Relaxed structures: Pm-3m FeCo(110) on Pm-3m BaSnO3(110)

2 cells of FeCo(110) on 1 of BaSnO3(110), with [1-10] along [001]; the film is strained by +3.1% and +3.1% in the plane and −3.4% along its normal. The learned potential PET-MAD placed the film on the substrate, for up to three pairs of terminations. DFT then relaxed up to 6 Å on each side of the interface, with the rest of the substrate held and the rest of the film rigid, and the same atoms of each slab alone.

The interface (7 Ba, 12 Co, 12 Fe, 21 O and 7 Sn atoms), relaxed in r2SCAN+rVV10:
59
Lattice="4.1233 0 0 0 5.8312 0 0 0 44.8" pbc="T T F"
O 2.063 4.471 6.899
Ba 0.001 5.684 7.908
O 0.001 2.621 8.051
Sn 2.063 2.974 8.148
O 2.062 1.304 9.347
O 2.058 4.23 9.72
O 4.123 0.017 10.978
Ba 4.121 2.889 11.029
Sn 2.061 5.826 10.982
O 2.062 1.458 12.451
O 2.062 4.373 12.451
Ba 0 0 13.909
O 0 2.916 13.909
Sn 2.062 2.916 13.909
O 2.062 1.458 15.367
O 2.062 4.373 15.367
O 0 0 16.825
Sn 2.062 0 16.825
Ba 0 2.916 16.825
O 2.062 1.458 18.283
O 2.062 4.373 18.283
Ba 0 0 19.74
O 0 2.916 19.74
Sn 2.062 2.916 19.74
O 2.062 1.458 21.198
O 2.062 4.373 21.198
O 0.001 0 22.632
Sn 2.063 0 22.641
Ba 0 2.916 22.665
O 2.064 1.433 24.145
O 2.064 4.398 24.146
Ba 0.006 0.001 25.382
O 0.002 2.915 25.416
Sn 2.065 2.916 25.649
O 2.09 0.003 27.128
Fe 1.696 1.519 28.304
Fe 1.696 4.318 28.304
Co 3.711 0.003 28.445
Co 3.761 2.919 28.352
Co 1.688 0.003 30.306
Fe 3.76 1.471 30.288
Co 1.692 2.919 30.29
Fe 3.76 4.366 30.288
Co 3.754 0.003 32.261
Fe 1.698 1.463 32.261
Co 3.756 2.919 32.268
Fe 1.698 4.375 32.261
Co 1.696 0.003 34.219
Fe 3.758 1.461 34.219
Co 1.696 2.919 34.219
Fe 3.758 4.377 34.219
Co 3.758 0.003 36.15
Fe 1.696 1.461 36.15
Co 3.758 2.919 36.15
Fe 1.696 4.377 36.15
Co 1.696 0.003 38.082
Fe 3.758 1.461 38.082
Co 1.696 2.919 38.082
Fe 3.758 4.377 38.082

The strained slab of Pm-3m FeCo(110) alone (12 Co and 12 Fe atoms), relaxed in r2SCAN+rVV10:
24
Lattice="4.1233 0 0 0 5.8312 0 0 0 23.04" pbc="T T F"
Fe 1.717 1.464 6.627
Fe 1.717 4.38 6.627
Co 3.779 0.006 6.664
Co 3.779 2.922 6.664
Fe 3.78 1.464 8.542
Fe 3.78 4.38 8.542
Co 1.718 0.006 8.567
Co 1.718 2.922 8.567
Co 3.78 0.006 10.528
Fe 1.718 1.464 10.527
Co 3.78 2.922 10.528
Fe 1.718 4.38 10.527
Co 1.718 0.006 12.486
Fe 3.78 1.464 12.486
Co 1.718 2.922 12.486
Fe 3.78 4.38 12.486
Co 3.78 0.006 14.417
Fe 1.718 1.464 14.417
Co 3.78 2.922 14.417
Fe 1.718 4.38 14.417
Co 1.718 0.006 16.349
Fe 3.78 1.464 16.349
Co 1.718 2.922 16.349
Fe 3.78 4.38 16.349
